Relaxed crystal structures

Cr7Se12 (C2/m), relaxed in r2SCAN:
{"group": "C2/m", "cell": {"a": 15.659, "b": 3.6, "c": 15.149, "beta": 104.57}, "sites": [["Cr", "2a", 0, 0, 0], ["Cr", "4i", 0.0292, 0, 0.8192], ["Cr", "4i", 0.3242, 0, 0.7342], ["Cr", "4i", 0.6185, 0, 0.6439], ["Se", "4i", 0.5902, 0, 0.943], ["Se", "4i", 0.8809, 0, 0.8519], ["Se", "4i", 0.4765, 0, 0.7033], ["Se", "4i", 0.7687, 0, 0.619], ["Se", "4i", 0.1703, 0, 0.7621], ["Se", "4i", 0.0781, 0, 0.5215]]}

Cr5Se8 (C2/m), relaxed in r2SCAN:
{"group": "C2/m", "cell": {"a": 30.517, "b": 3.617, "c": 10.832, "beta": 110.29}, "sites": [["Cr", "4i", 0.734, 0, 0.8357], ["Cr", "4i", 0.1642, 0, 0.1374], ["Cr", "4i", 0.6273, 0, 0.8137], ["Cr", "4i", 0.1031, 0, 0.5199], ["Cr", "4i", 0.5692, 0, 0.2066], ["Se", "4i", 0.1955, 0, 0.9372], ["Se", "4i", 0.7278, 0, 0.2596], ["Se", "4i", 0.6616, 0, 0.6335], ["Se", "4i", 0.0736, 0, 0.706], ["Se", "4i", 0.6082, 0, 0.0247], ["Se", "4i", 0.5467, 0, 0.4055], ["Se", "4i", 0.1284, 0, 0.3117], ["Se", "4i", 0.0077, 0, 0.1151]]}

Cr3Se5 (P2/m), relaxed in r2SCAN:
{"group": "P2/m", "cell": {"a": 5.254, "b": 3.67, "c": 8.691, "beta": 99.69}, "sites": [["Cr", "1d", 0.5, 0, 0], ["Cr", "2n", 0.0617, 0.5, 0.2264], ["Se", "1a", 0, 0, 0], ["Se", "2n", 0.5589, 0.5, 0.205], ["Se", "2m", 0.1699, 0, 0.425]]}

Cr11Se18 (P2/m), relaxed in r2SCAN:
{"group": "P2/m", "cell": {"a": 10.855, "b": 3.61, "c": 17.146, "beta": 102.85}, "sites": [["Cr", "1a", 0, 0, 0], ["Cr", "2m", 0.1437, 0, 0.1714], ["Cr", "2m", 0.1036, 0, 0.3874], ["Cr", "2n", 0.3691, 0.5, 0.3364], ["Cr", "2n", 0.8728, 0.5, 0.2182], ["Cr", "2m", 0.6208, 0, 0.275], ["Se", "2n", 0.1207, 0.5, 0.2784], ["Se", "2m", 0.3804, 0, 0.2345], ["Se", "2m", 0.8626, 0, 0.3187], ["Se", "2m", 0.9066, 0, 0.1227], ["Se", "2m", 0.3371, 0, 0.432], ["Se", "2n", 0.1635, 0.5, 0.0689], ["Se", "2n", 0.1056, 0.5, 0.4894], ["Se", "2n", 0.598, 0.5, 0.3744], ["Se", "2n", 0.6426, 0.5, 0.1754]]}

Cr8Se13 (C2/m), relaxed in r2SCAN:
{"group": "C2/m", "cell": {"a": 29.851, "b": 3.612, "c": 16.973, "beta": 104.3}, "sites": [["Cr", "4i", 0.7807, 0, 0.2855], ["Cr", "4i", 0.6786, 0, 0.2755], ["Cr", "4i", 0.5594, 0, 0.128], ["Cr", "4i", 0.0787, 0, 0.3223], ["Cr", "4i", 0.1637, 0, 0.0818], ["Cr", "4i", 0.6407, 0, 0.8923], ["Cr", "4i", 0.113, 0, 0.6934], ["Cr", "4i", 0.6005, 0, 0.5154], ["Se", "4i", 0.1202, 0, 0.2], ["Se", "4i", 0.6357, 0, 0.3872], ["Se", "4i", 0.6075, 0, 0.0176], ["Se", "4i", 0.7157, 0, 0.1567], ["Se", "4i", 0.5261, 0, 0.248], ["Se", "4i", 0.2355, 0, 0.3472], ["Se", "4i", 0.0019, 0, 0.0716], ["Se", "4i", 0.0868, 0, 0.8206], ["Se", "4i", 0.1955, 0, 0.9627], ["Se", "4i", 0.6747, 0, 0.7684], ["Se", "4i", 0.1576, 0, 0.5818], ["Se", "4i", 0.5619, 0, 0.6279], ["Se", "4i", 0.0479, 0, 0.4426]]}

Cr8Se13 (P3), relaxed in r2SCAN:
{"group": "P3", "cell": {"a": 13.055, "c": 5.777}, "sites": [["Cr", "1a", 0, 0, 0], ["Cr", "3d", 0.2298, 0.9238, 0.0011], ["Cr", "3d", 0.7681, 0.0785, 0.0012], ["Cr", "3d", 0.4612, 0.8471, 0.0031], ["Cr", "3d", 0.5451, 0.1577, -0.0004], ["Cr", "3d", 0.2293, 0.9235, 0.501], ["Se", "1c", "2/3", "1/3", 0.2468], ["Se", "3d", 0.898, 0.2578, 0.2475], ["Se", "3d", 0.4346, 0.4085, 0.2378], ["Se", "3d", 0.1292, 0.1791, 0.2494], ["Se", "3d", 0.2043, 0.4859, 0.2493], ["Se", "1b", "1/3", "2/3", 0.7716], ["Se", "3d", 0.1021, 0.7426, 0.7543], ["Se", "3d", 0.5654, 0.5912, 0.7553], ["Se", "3d", 0.8723, 0.8203, 0.7515], ["Se", "3d", 0.7944, 0.5137, 0.7597]]}

Cr8Se13 (P-1), relaxed in r2SCAN:
{"group": "P-1", "cell": {"a": 9.564, "b": 15.821, "c": 6.922, "alpha": 93.38, "beta": 120.69, "gamma": 102.31}, "sites": [["Cr", "1a", 0, 0, 0], ["Cr", "2i", 0.5352, 0.3078, -0.0031], ["Cr", "1h", 0.5, 0.5, 0.5], ["Cr", "2i", 0.2042, 0.0398, 0.5304], ["Cr", "2i", 0.589, 0.1216, 0.4987], ["Cr", "2i", 0.9494, 0.1873, 0.5006], ["Cr", "2i", 0.332, 0.2704, 0.4681], ["Cr", "2i", 0.7455, 0.3464, 0.5319], ["Cr", "2i", 0.1101, 0.4311, 0.4951], ["Se", "2i", 0.0666, 0.1435, 0.259], ["Se", "2i", 0.4579, 0.2268, 0.2505], ["Se", "2i", 0.8407, 0.3031, 0.2675], ["Se", "2i", 0.2214, 0.3838, 0.2573], ["Se", "2i", 0.6111, 0.4519, 0.2629], ["Se", "2i", 0.9882, 0.5328, 0.2444], ["Se", "2i", 0.3863, 0.6111, 0.2566], ["Se", "2i", 0.7689, 0.6876, 0.2741], ["Se", "2i", 0.1406, 0.7638, 0.245], ["Se", "2i", 0.5291, 0.835, 0.2594], ["Se", "2i", 0.9229, 0.9188, 0.2528], ["Se", "2i", 0.3057, 0.9966, 0.2739], ["Se", "2i", 0.6799, 0.0713, 0.2471]]}
